Relaxed structures: Pa-3 PdAs2(110) on Pm-3m LaPb3(110)

2 cells of PdAs2(110) on 3 of LaPb3(110), with [1-10] along [1-11]; the film is strained by +0.3% and +0.3% in the plane and −0.1% along its normal. The learned potential PET-MAD placed the film on the substrate, for up to three pairs of terminations. DFT then relaxed up to 6 Å on each side of the interface, with the rest of the substrate held and the rest of the film rigid, and the same atoms of each slab alone.

The interface (48 As, 12 La, 36 Pb and 24 Pd atoms), relaxed in r2SCAN+rVV10:
120
Lattice="4.921 6.9593 0 -9.842 6.9593 0 0 0 40.32" pbc="T T F"
Pb -7.381 5.309 7.318
Pb -2.459 5.309 7.318
Pb 2.462 5.309 7.318
Pb -7.383 8.609 7.304
Pb -2.462 8.609 7.304
Pb 2.459 8.609 7.304
Pb 0 0.004 8.74
Pb -4.921 6.963 8.74
Pb 0 6.963 8.74
La -4.922 3.485 9.08
La -0.001 3.485 9.08
La -4.922 10.445 9.08
Pb -7.379 5.241 10.698
Pb -2.458 5.241 10.698
Pb 2.463 5.241 10.698
Pb -7.377 8.685 10.694
Pb -2.456 8.685 10.694
Pb 2.465 8.685 10.694
La 0 0 12.447
Pb -4.921 3.48 12.447
Pb 0 3.48 12.447
La -4.921 6.959 12.447
La 0 6.959 12.447
Pb -4.921 10.439 12.447
Pb -2.46 1.74 14.187
Pb -7.381 5.219 14.187
Pb -2.461 5.219 14.187
Pb 2.461 5.22 14.187
Pb -7.381 8.699 14.187
Pb -2.461 8.699 14.187
La 0.017 3.502 15.791
Pb -9.783 6.984 15.87
Pb -4.951 6.97 15.907
La 0.01 10.43 15.9
La -4.98 10.472 15.879
Pb 0.02 6.976 15.993
Pb -2.402 5.349 17.545
Pb 2.543 8.522 17.471
Pb -2.564 12.082 17.521
Pb -7.323 8.722 17.612
Pb -2.621 8.77 17.674
Pb 2.381 5.196 17.785
Pb -0.207 3.571 19.257
La -5.159 6.454 19.387
La -9.63 7.02 19.359
Pb -3.768 3.337 19.635
Pb -4.961 10.346 19.671
La -0.865 7.332 20.108
As -1.605 10.496 20.332
As 2.507 6.34 20.536
As -8.174 8.923 21.391
As -3.383 7.9 21.496
Pd -3.311 11.9 21.485
As -3.253 5.422 21.615
Pd -5.803 8.411 21.572
Pd 1.536 8.369 21.615
Pd -0.846 4.88 21.714
As 1.533 4.425 21.769
As -0.392 9.752 22.422
As -5.234 13.185 22.377
As -6.427 6.21 22.619
As -1.509 2.638 22.67
Pd 0.4 1.432 23.619
Pd -4.554 4.895 23.69
As -0.734 6.322 23.695
As 1.543 7.096 23.74
Pd -2.128 8.398 23.653
As -5.693 9.797 23.678
As -3.418 10.585 23.661
Pd 2.86 4.944 23.774
As -2.634 3.568 24.636
As -7.568 7.057 24.596
As 1.03 3.579 24.821
As -3.904 7.048 24.809
As -0.844 0.921 25.773
As -5.781 4.382 25.793
Pd -0.846 4.922 25.793
Pd -5.772 8.402 25.781
Pd 1.61 8.416 25.818
As -0.858 8.936 25.775
Pd -3.29 11.895 25.797
As -5.734 12.432 25.834
As -2.724 6.269 26.78
As -7.645 9.749 26.78
As 0.968 6.268 26.92
As -3.953 9.748 26.92
Pd 0.379 1.426 27.903
As -0.953 3.542 27.884
Pd -4.542 4.906 27.903
Pd 2.874 4.952 27.932
As -5.874 7.022 27.884
Pd -2.047 8.431 27.932
As -3.23 2.743 27.957
As -8.151 6.223 27.957
As -0.138 7.116 28.908
As -5.059 10.596 28.908
As 3.557 7.064 29.187
As -1.364 10.544 29.187
Pd -0.822 4.929 29.917
As -3.234 5.497 29.909
Pd -5.743 8.409 29.917
As -8.155 8.977 29.909
As 1.575 4.421 30.013
As -3.346 7.901 30.013
Pd 1.625 8.411 30.16
Pd -3.296 11.89 30.16
As -0.188 9.823 31.232
As -5.109 13.303 31.232
As -1.412 2.807 31.291
As -6.333 6.287 31.291
Pd 0.645 1.596 32.025
Pd 2.793 4.975 32.004
Pd -4.276 5.076 32.025
As -0.848 6.333 32.023
Pd -2.128 8.455 32.004
As -5.769 9.812 32.023
As 1.517 6.99 32.292
As -3.404 10.47 32.292
As -2.119 4.411 33.026
As -7.04 7.89 33.026

The strained slab of Pa-3 PdAs2(110) alone (48 As and 24 Pd atoms), relaxed in r2SCAN+rVV10:
72
Lattice="4.921 6.9593 0 -9.842 6.9593 0 0 0 25.6" pbc="T T F"
As 2.965 6.345 6.606
As -1.956 9.825 6.606
As -3.189 5.478 7.409
As -8.11 8.958 7.408
As 1.583 4.48 7.605
As -3.337 7.96 7.605
Pd -0.858 4.939 7.681
Pd 1.563 8.144 7.654
Pd -5.779 8.419 7.681
Pd -3.358 11.624 7.654
As -1.524 2.684 8.448
As -6.445 6.163 8.448
As -0.291 9.662 8.408
As -5.212 13.141 8.408
Pd 0.386 1.455 9.517
Pd -4.536 4.935 9.517
As -0.83 6.295 9.647
As -5.751 9.775 9.647
Pd 2.814 4.917 9.729
As 1.468 6.992 9.742
Pd -2.107 8.397 9.729
As -3.453 10.472 9.741
As -2.639 3.546 10.479
As -7.559 7.026 10.479
As 0.993 3.55 10.758
As -3.928 7.03 10.758
As -0.859 0.935 11.697
As -5.779 4.414 11.697
Pd -0.887 4.882 11.728
Pd -5.808 8.361 11.728
Pd 1.593 8.419 11.75
Pd -3.328 11.899 11.75
As -0.85 8.961 11.787
As -5.771 12.441 11.787
As -2.753 6.255 12.726
As -7.674 9.735 12.726
As 0.939 6.255 12.866
As -3.982 9.734 12.866
Pd 0.35 1.412 13.849
As -0.982 3.529 13.83
Pd -4.571 4.892 13.849
As -5.903 7.008 13.83
As -3.26 2.729 13.903
Pd 2.844 4.938 13.878
As -8.181 6.209 13.903
Pd -2.077 8.418 13.878
As -0.167 7.102 14.854
As -5.088 10.582 14.854
As 3.528 7.05 15.133
As -1.393 10.53 15.133
Pd -0.852 4.915 15.863
As -3.264 5.484 15.855
Pd -5.773 8.395 15.863
As -8.185 8.963 15.855
As 1.546 4.407 15.96
As -3.375 7.887 15.96
Pd 1.596 8.397 16.106
Pd -3.325 11.877 16.106
As -1.442 2.793 17.237
As -6.363 6.273 17.237
As -0.218 9.809 17.178
As -5.139 13.289 17.178
Pd 2.764 4.961 17.95
Pd -2.157 8.441 17.95
Pd 0.616 1.582 17.971
Pd -4.305 5.062 17.971
As -0.877 6.319 17.969
As -5.798 9.799 17.969
As 1.487 6.977 18.238
As -3.434 10.456 18.238
As -2.148 4.397 18.971
As -7.069 7.876 18.971

The interface (48 As, 12 La, 36 Pb and 24 Pd atoms), relaxed in r2SCAN+rVV10:
120
Lattice="4.921 6.9593 0 -9.842 6.9593 0 0 0 40.32" pbc="T T F"
Pb -2.47 1.826 6.945
Pb -7.39 8.785 6.945
Pb -2.47 8.785 6.945
Pb -0.008 0.043 7.995
Pb -4.929 7.003 7.995
Pb -0.008 7.003 7.995
La -4.925 3.52 8.591
La -0.004 3.52 8.591
La -4.925 10.479 8.591
Pb -7.378 8.536 10.085
Pb -2.457 8.536 10.085
Pb 2.464 8.536 10.085
Pb -2.463 5.215 10.158
Pb 2.458 5.215 10.158
Pb -2.463 12.175 10.158
La -0.003 0.023 11.878
Pb -4.921 3.503 11.918
Pb 0 3.503 11.918
La -4.923 6.982 11.878
La -0.002 6.982 11.878
Pb -4.921 10.462 11.918
Pb -2.46 1.74 13.59
Pb -7.381 5.219 13.59
Pb -2.461 5.219 13.59
Pb 2.461 5.22 13.59
Pb -7.381 8.699 13.59
Pb -2.461 8.699 13.59
La -0.007 3.484 15.247
Pb -4.929 6.99 15.208
La -4.893 3.519 15.28
La -4.923 10.492 15.299
Pb 0.042 0.059 15.389
Pb 0.011 6.973 15.385
Pb -2.427 5.116 17.033
Pb -2.415 8.739 16.984
Pb -7.321 8.8 17.036
Pb 2.464 5.312 17.057
Pb 2.44 8.674 17.195
Pb -2.558 12.099 17.175
La -4.842 6.817 18.466
Pb 0.052 3.647 18.748
La -9.632 7.164 18.932
La -0.253 6.931 18.98
Pb -0.007 10.435 19
Pb -6.631 11.396 20.028
Pb -3.554 9.227 20.067
Pb -2.186 2.321 20.586
As -2.789 5.962 20.646
Pb -6.902 5.739 20.677
As -7.943 9.035 20.762
Pd 0.151 3.486 21.875
Pd 2.656 6.82 21.879
Pd -4.661 7.084 21.893
As 0.207 7.366 21.901
As 0.138 9.804 21.923
As -4.66 13.431 21.902
Pd -2.252 10.421 22.105
As -4.656 11.018 22.107
As -1.756 4.884 22.675
As -6.627 8.331 22.776
As 2 4.718 23.063
As -2.851 8.243 23.12
As 0.086 2.174 24.005
Pd -3.498 3.512 23.986
As -4.767 5.69 24.008
Pd -8.398 7.011 24.035
As 2.74 8.298 23.958
Pd -0.995 6.926 24.06
Pd -5.97 10.42 24.096
As -2.118 11.862 24.098
As 0.87 5.615 25.028
As -4.057 9.097 25.052
As -0.357 9.119 25.169
As -5.292 12.6 25.179
As -2.266 4.008 26.128
Pd 2.666 6.964 26.141
Pd 0.186 3.487 26.154
As -2.263 6.414 26.152
Pd -4.707 6.969 26.166
As -7.169 7.505 26.159
As -7.216 9.904 26.185
Pd -2.248 10.446 26.168
As 0.787 8.312 27.138
As -4.134 11.792 27.138
As -0.442 1.352 27.279
As -5.363 4.832 27.279
As 2.559 5.586 28.243
As -2.362 9.066 28.243
Pd -3.457 3.515 28.29
As 0.281 4.786 28.315
Pd -1.031 6.949 28.262
Pd -8.378 6.995 28.29
As -4.64 8.266 28.315
Pd -5.952 10.429 28.262
As -1.548 2.2 29.266
As -6.468 5.68 29.266
As -2.774 5.628 29.545
As -7.695 9.107 29.545
Pd 2.689 6.972 30.276
As 0.277 7.541 30.267
Pd -2.232 10.452 30.276
As -4.644 11.021 30.267
As 0.165 9.944 30.372
As -4.756 13.424 30.372
Pd 0.216 3.495 30.519
Pd -4.705 6.974 30.519
As -1.598 4.907 31.591
As 2.099 4.85 31.649
As -2.822 8.33 31.649
As -6.519 8.387 31.591
Pd -3.538 3.539 32.362
Pd -8.459 7.018 32.362
Pd -0.764 7.119 32.384
As 2.664 8.376 32.381
Pd -5.685 10.599 32.384
As -2.257 11.856 32.381
As 0.107 2.074 32.651
As -4.814 5.554 32.651
As 1.393 6.454 33.384
As -3.528 9.934 33.384

The interface (48 As, 12 La, 36 Pb and 24 Pd atoms), relaxed in r2SCAN+rVV10:
120
Lattice="4.921 6.9593 0 -9.842 6.9593 0 0 0 40.32" pbc="T T F"
Pb -4.911 3.49 7.247
Pb 0.01 3.49 7.247
Pb -4.911 10.45 7.247
La -0.004 0.012 7.788
La -4.925 6.971 7.788
La -0.004 6.971 7.788
Pb -2.464 1.898 8.976
Pb -2.462 5.082 8.982
Pb 2.459 5.082 8.982
Pb -7.385 8.858 8.976
Pb -2.464 8.858 8.976
Pb -2.462 12.041 8.982
La -0.005 3.482 10.89
La -4.926 10.441 10.89
La -0.005 10.441 10.89
Pb -9.836 6.962 11.003
Pb -4.915 6.962 11.003
Pb 0.006 6.962 11.003
Pb -2.46 1.74 12.584
Pb -7.381 5.219 12.584
Pb -2.461 5.219 12.584
Pb 2.461 5.22 12.584
Pb -7.381 8.699 12.584
Pb -2.461 8.699 12.584
La 0 0 14.323
Pb -4.921 3.48 14.323
Pb 0 3.48 14.323
La -4.921 6.959 14.323
La 0 6.959 14.323
Pb -4.921 10.439 14.323
Pb -2.422 1.764 15.987
Pb -2.508 12.15 16.003
Pb 2.52 5.225 16.108
Pb -2.434 5.286 16.11
Pb -7.411 8.725 16.051
Pb -2.429 8.657 16.064
La -4.886 3.573 17.637
Pb -9.754 7.063 17.716
La -0.005 3.564 17.847
Pb 0.039 6.958 17.772
La -4.924 10.182 17.83
Pb -5.211 6.868 17.986
Pb 2.314 8.585 19.362
Pb -2.714 12.187 19.404
Pb -1.854 8.718 19.681
Pb -2.72 5.327 19.833
Pb 3.234 5.379 19.758
Pb -7.955 8.867 20.065
As 0.471 5.289 20.443
As -4.599 8.487 20.606
As -0.85 2.682 21.481
As -0.804 10.801 21.53
Pd -3.363 3.201 21.607
Pd -1.089 6.804 21.645
Pd -5.999 10.23 21.626
As -5.846 6.343 21.735
Pd -8.283 6.688 21.706
As 4.074 7.202 21.772
As 1.895 4.598 22.487
As -2.983 8.074 22.577
As 0.827 8.012 22.703
As -4.084 11.472 22.711
As -3.356 4.607 23.712
As -1.086 5.412 23.748
Pd -2.209 10.21 23.709
Pd 0.204 3.248 23.751
Pd -4.681 6.736 23.848
Pd 2.671 6.695 23.75
As -8.3 8.099 23.766
As -6.022 8.901 23.774
As -0.322 8.864 24.682
As -5.248 12.321 24.693
As -1.592 1.9 24.88
As -6.505 5.384 24.893
Pd -3.458 3.239 25.849
As 1.465 3.774 25.863
As 1.448 6.179 25.867
Pd -8.386 6.713 25.858
Pd -0.986 6.735 25.875
As -3.427 7.276 25.905
As -3.457 9.683 25.853
Pd -5.915 10.216 25.874
As -0.414 1.112 26.846
As -5.335 4.591 26.846
As -1.643 4.591 26.987
As -6.564 8.07 26.987
Pd 0.263 3.274 27.998
Pd 2.69 6.708 27.97
Pd -4.658 6.754 27.998
As -0.92 8.025 28.023
As 1.358 8.824 27.951
Pd -2.231 10.187 27.97
As -5.841 11.504 28.023
As -3.563 12.304 27.951
As -2.748 5.439 28.974
As -7.669 8.918 28.974
As 0.947 5.386 29.253
As -3.975 8.866 29.253
Pd -3.433 3.251 29.984
Pd -8.354 6.731 29.984
As 3.997 7.299 29.975
As -0.924 10.779 29.975
As -1.036 2.743 30.08
As -5.957 6.223 30.08
Pd -0.985 6.733 30.227
Pd -5.906 10.213 30.227
As 2.122 4.666 31.299
As -2.799 8.146 31.299
As 0.898 8.089 31.357
As -4.023 11.568 31.357
Pd 0.183 3.297 32.07
As -3.458 4.655 32.089
Pd -4.738 6.777 32.07
Pd 2.956 6.878 32.092
As -8.379 8.135 32.089
Pd -1.965 10.357 32.092
As -1.094 5.313 32.359
As -6.015 8.792 32.359
As 0.192 9.692 33.092
As -4.729 13.172 33.092
